Relaxed structures: P21/c Co2Al9(101) on P-3m1 Ge2As2Te5(0001)

2 cells of Co2Al9(101) on 9 of Ge2As2Te5(0001), with [1-1-1] along [11-20]; the film is strained by −0.8% and −1.8% in the plane and +1.0% along its normal. The learned potential PET-MAD placed the film on the substrate, for up to three pairs of terminations. DFT then relaxed up to 6 Å on each side of the interface, with the rest of the substrate held and the rest of the film rigid, and the same atoms of each slab alone.

The interface (90 Al, 36 As, 20 Co, 36 Ge and 90 Te atoms), relaxed in r2SCAN+rVV10:
272
Lattice="12.333 0 0 -6.1665 10.6807 0 0 0 57.6" pbc="T T F"
Te 2.057 1.187 6.918
Te 6.168 1.187 6.918
Te 10.279 1.187 6.918
Te 0.001 4.747 6.918
Te 4.112 4.747 6.918
Te 8.223 4.747 6.918
Te -2.054 8.308 6.918
Te 2.057 8.308 6.918
Te 6.168 8.308 6.918
As 0.001 0.002 8.483
As 4.112 0.002 8.483
As 8.223 0.002 8.483
As -2.055 3.562 8.483
As 2.056 3.562 8.483
As 6.167 3.562 8.483
As -4.11 7.122 8.483
As 0.001 7.122 8.483
As 4.112 7.122 8.483
Te 0.004 2.375 10.308
Te 4.115 2.375 10.308
Te 8.226 2.375 10.308
Te -2.051 5.935 10.308
Te 2.06 5.935 10.308
Te 6.171 5.935 10.308
Te -4.107 9.495 10.308
Te 0.004 9.495 10.308
Te 4.115 9.495 10.308
Ge 2.055 1.187 12.006
Ge 6.167 1.187 12.006
Ge 10.277 1.187 12.006
Ge 0 4.747 12.006
Ge 4.111 4.747 12.006
Ge 8.222 4.747 12.006
Ge -2.055 8.307 12.006
Ge 2.056 8.307 12.006
Ge 6.167 8.307 12.006
Te 0 0 13.78
Te 4.111 0 13.78
Te 8.222 0 13.78
Te -2.056 3.56 13.78
Te 2.055 3.56 13.78
Te 6.166 3.56 13.78
Te -4.111 7.12 13.78
Te 0 7.12 13.78
Te 4.111 7.12 13.78
Ge 0 2.373 15.553
Ge 4.111 2.373 15.553
Ge 8.222 2.373 15.553
Ge -2.056 5.934 15.553
Ge 2.055 5.934 15.553
Ge 6.166 5.934 15.553
Ge -4.111 9.494 15.553
Ge 0 9.494 15.553
Ge 4.111 9.494 15.553
Te 2.055 1.187 17.255
Te 6.167 1.187 17.255
Te 10.277 1.187 17.255
Te 0 4.747 17.255
Te 4.111 4.747 17.255
Te 8.222 4.747 17.255
Te -2.055 8.307 17.255
Te 2.056 8.307 17.255
Te 6.167 8.307 17.255
As 0 0 19.121
As 4.111 0 19.121
As 8.222 0 19.121
As -2.056 3.56 19.121
As 2.055 3.56 19.121
As 6.166 3.56 19.121
As -4.111 7.12 19.121
As 0 7.12 19.121
As 4.111 7.12 19.121
Te 0 2.373 20.655
Te 4.111 2.373 20.655
Te 8.222 2.373 20.655
Te -2.056 5.934 20.655
Te 2.055 5.934 20.655
Te 6.166 5.934 20.655
Te -4.111 9.494 20.655
Te 0 9.494 20.655
Te 4.111 9.494 20.655
Te 2.055 1.187 23.79
Te 6.167 1.187 23.79
Te 10.277 1.187 23.79
Te 0 4.747 23.79
Te 4.111 4.747 23.79
Te 8.222 4.747 23.79
Te -2.055 8.307 23.79
Te 2.056 8.307 23.79
Te 6.167 8.307 23.79
As 0 0 25.324
As 4.111 0 25.324
As 8.222 0 25.324
As -2.056 3.56 25.324
As 2.055 3.56 25.324
As 6.166 3.56 25.324
As -4.111 7.12 25.324
As 0 7.12 25.324
As 4.111 7.12 25.324
Te 0 2.373 27.19
Te 4.111 2.373 27.19
Te 8.222 2.373 27.19
Te -2.056 5.934 27.19
Te 2.055 5.934 27.19
Te 6.166 5.934 27.19
Te -4.111 9.494 27.19
Te 0 9.494 27.19
Te 4.111 9.494 27.19
Ge 2.055 1.187 28.892
Ge 6.167 1.187 28.892
Ge 10.277 1.187 28.892
Ge 0 4.747 28.892
Ge 4.111 4.747 28.892
Ge 8.222 4.747 28.892
Ge -2.055 8.307 28.892
Ge 2.056 8.307 28.892
Ge 6.167 8.307 28.892
Te 0 0 30.665
Te 4.111 0 30.665
Te 8.222 0 30.665
Te -2.056 3.56 30.665
Te 2.055 3.56 30.665
Te 6.166 3.56 30.665
Te -4.111 7.12 30.665
Te 0 7.12 30.665
Te 4.111 7.12 30.665
Ge 0 2.373 32.439
Ge 4.111 2.373 32.439
Ge 8.222 2.373 32.439
Ge -2.056 5.934 32.439
Ge 2.055 5.934 32.439
Ge 6.166 5.934 32.439
Ge -4.111 9.494 32.439
Ge 0 9.494 32.439
Ge 4.111 9.494 32.439
Te 2.038 1.208 34.089
Te 6.17 1.186 34.118
Te 0.04 4.749 34.133
Te 8.231 4.752 34.119
Te -2.04 8.293 34.116
Te 2.073 8.329 34.144
Te 10.294 1.206 34.188
Te 4.147 4.746 34.208
Te 6.161 8.318 34.209
As -2.173 10.655 35.666
As 1.852 10.567 35.759
As -4.046 7.167 35.933
As 10.237 3.355 36.033
As 6.072 3.595 35.996
As 2.046 3.695 36.027
As -0.026 7.014 36.021
As 6.011 10.555 35.956
As 4.085 7.141 36.187
Te -4.078 9.521 37.425
Te -0.143 9.468 37.397
Te 0.02 2.401 37.536
Te 4.163 2.41 37.588
Te -1.998 5.989 37.594
Te 6.204 6.003 37.557
Te 8.328 2.223 37.795
Te 2.069 5.954 37.759
Te 4.149 9.669 38.072
Al 1.627 9.448 39.347
Al 4.447 4.379 39.407
Co 9.124 0.626 39.807
Co 5.979 6.016 39.941
Al -0.592 3.427 39.984
Al -3.838 8.568 39.999
Al 5.769 8.416 40.141
Al 9.01 2.99 40.317
Al -1.722 6.821 40.347
Al 2.051 4.199 40.389
Al -0.904 9.329 40.468
Al 11.315 0.684 40.738
Al 6.93 1.131 40.665
Al 1.392 1.635 40.716
Al 3.822 6.635 40.728
Al 8.21 5.953 40.818
Al 4.213 2.195 41.045
Al 1.224 7.501 40.993
Al 6.412 3.955 41.158
Al 3.347 9.341 41.311
Co -2.15 4.692 41.362
Co -5.271 10.039 41.351
Al -3.054 10.528 41.647
Al 0.016 5.256 41.796
Co 5.291 0.315 42.213
Al 9.098 1.084 42.31
Co 2.219 5.693 42.275
Al 6.02 6.439 42.317
Al -1.156 2.93 42.668
Al 4.174 4.386 42.696
Al -4.284 8.316 42.726
Al 1.08 9.685 42.714
Al 5.494 9.147 42.948
Al 1.665 3.369 43.038
Al 8.597 3.8 42.976
Al -1.448 8.74 43.093
Al 6.559 2.077 43.313
Al -1.959 6.062 43.333
Al 1.161 0.669 43.362
Al 3.478 7.431 43.404
Al 3.8 1.593 43.664
Co 6.338 4.418 43.735
Al 0.719 6.98 43.678
Co 3.253 9.781 43.771
Al 10.934 0.798 44.179
Al 7.842 6.13 44.179
Co 0.1 2.486 44.692
Al 2.601 5.302 44.742
Co -2.992 7.822 44.696
Al -0.468 10.66 44.741
Al -0.11 4.831 45.048
Al 8.388 0.821 45.099
Al 5.305 6.162 45.099
Al -3.188 10.164 45.063
Al 4.766 3.557 45.38
Al 1.683 8.898 45.38
Al 10.185 3.122 45.452
Al 7.102 8.462 45.452
Al 2.268 2.644 45.712
Al 7.649 3.996 45.748
Al -0.816 7.985 45.712
Al 4.566 9.336 45.748
Al 0.47 0.547 46.07
Co 4.182 1.283 46.087
Al -2.613 5.887 46.07
Co 1.099 6.623 46.087
Al 6.395 1.74 46.595
Al 3.312 7.081 46.595
Co 8.603 2.237 47.105
Co 5.519 7.577 47.105
Al 0.074 2.976 47.151
Al -3.009 8.316 47.151
Al 2.103 4.789 47.47
Al -0.981 10.129 47.47
Al 10.54 0.905 47.579
Al 7.457 6.245 47.579
Al 2.658 0.412 47.731
Al -0.425 5.752 47.731
Al 4.965 5.306 47.777
Al 1.882 10.646 47.777
Al 4.299 2.702 47.959
Al 9.82 4.03 48.01
Al 1.216 8.042 47.959
Al 6.737 9.37 48.01
Al 6.996 3.568 48.441
Al 3.913 8.908 48.441
Co 0.413 1.003 48.622
Co -2.67 6.343 48.622
Al 1.953 2.575 49.382
Co 3.408 4.326 49.446
Al -1.13 7.915 49.382
Co 0.325 9.667 49.446
Al 6.493 1.255 49.739
Al -0.73 2.736 49.744
Al 3.41 6.596 49.739
Al -3.813 8.076 49.744
Al 8.981 2.265 49.812
Al 5.897 7.606 49.812
Al 1.196 5.152 50.088
Al -1.887 10.493 50.088
Al 8.144 5.268 50.198
Al 5.061 10.608 50.198
Al -1.424 5.223 50.293
Al -4.508 10.563 50.293
Al 5.48 5 50.489
Al 2.397 10.34 50.489
Al 4.521 2.603 50.692
Al 1.438 7.943 50.692
Co 7.002 3.278 50.767
Co 3.919 8.618 50.767

The strained slab of P21/c Co2Al9(101) alone (90 Al and 20 Co atoms), relaxed in r2SCAN+rVV10:
110
Lattice="12.333 0 0 -6.1665 10.6807 0 0 0 25.6" pbc="T T F"
Al 4.769 4.442 7.011
Al 1.682 9.787 7.014
Co 9.205 0.849 7.828
Al -1.045 2.97 7.825
Co 6.122 6.184 7.829
Al -4.113 8.319 7.824
Al 8.742 3.15 8.117
Al 5.669 8.483 8.119
Al 2.443 4.014 8.225
Al -0.646 9.355 8.223
Al 6.964 1.249 8.465
Al 1.323 1.689 8.537
Al 3.881 6.587 8.463
Al -1.757 7.027 8.536
Al 11.353 0.527 8.693
Al 8.268 5.877 8.708
Al 4.377 2.231 8.786
Al 1.292 7.572 8.786
Al 6.377 4.068 9.045
Al 3.295 9.407 9.042
Co -2.124 4.704 9.162
Al 0.091 5.146 9.248
Co -5.206 10.046 9.161
Al -2.993 10.492 9.252
Co 5.302 0.337 9.964
Co 2.218 5.678 9.963
Al 9.097 1.159 10.172
Al 6.01 6.5 10.174
Al 4.167 4.384 10.52
Al -4.211 8.361 10.548
Al 1.085 9.725 10.519
Al -1.128 3.023 10.55
Al 1.633 3.388 10.841
Al 8.603 3.829 10.803
Al -1.449 8.728 10.84
Al 5.52 9.17 10.802
Al 6.562 2.101 11.14
Al 3.478 7.442 11.139
Al 1.196 0.691 11.153
Al -1.888 6.03 11.153
Al 3.787 1.589 11.418
Al 0.703 6.929 11.417
Co 6.339 4.456 11.552
Co 3.256 9.797 11.551
Al 10.951 0.813 12.005
Al 7.868 6.153 12.003
Co 0.106 2.499 12.521
Al 2.605 5.321 12.536
Co -2.977 7.84 12.521
Al -0.478 10.661 12.536
Al 8.39 0.832 12.896
Al -0.1 4.831 12.882
Al 5.307 6.172 12.896
Al -3.183 10.171 12.882
Al 10.188 3.132 13.249
Al 4.769 3.568 13.177
Al 7.104 8.473 13.249
Al 1.685 8.909 13.177
Al 2.27 2.655 13.509
Al 7.651 4.006 13.545
Al -0.814 7.996 13.509
Al 4.568 9.347 13.545
Al 0.473 0.558 13.867
Co 4.184 1.293 13.884
Al -2.611 5.898 13.867
Co 1.101 6.634 13.884
Al 6.397 1.751 14.392
Al 3.314 7.091 14.392
Co 8.605 2.248 14.902
Al 0.076 2.987 14.947
Co 5.521 7.588 14.902
Al -3.007 8.327 14.947
Al 2.105 4.799 15.267
Al -0.979 10.14 15.267
Al 10.542 0.916 15.376
Al 7.459 6.256 15.376
Al 2.66 0.423 15.528
Al -0.423 5.763 15.528
Al 4.967 5.317 15.574
Al 1.884 10.657 15.574
Al 4.301 2.713 15.755
Al 9.822 4.041 15.806
Al 1.218 8.053 15.755
Al 6.739 9.381 15.806
Al 6.998 3.579 16.238
Al 3.915 8.919 16.238
Co 0.415 1.014 16.419
Co -2.668 6.354 16.419
Al 1.955 2.585 17.178
Co 3.41 4.337 17.242
Al -1.128 7.926 17.178
Co 0.327 9.677 17.242
Al 6.495 1.266 17.535
Al -0.728 2.746 17.54
Al 3.412 6.606 17.535
Al -3.811 8.087 17.54
Al 8.983 2.276 17.609
Al 5.899 7.616 17.609
Al 1.198 5.163 17.884
Al -1.885 10.503 17.884
Al 8.146 5.278 17.995
Al 5.063 10.619 17.995
Al -1.422 5.233 18.09
Al -4.506 10.574 18.09
Al 5.482 5.011 18.286
Al 2.399 10.351 18.286
Al 4.523 2.614 18.489
Al 1.44 7.954 18.489
Co 7.004 3.288 18.564
Co 3.921 8.629 18.564
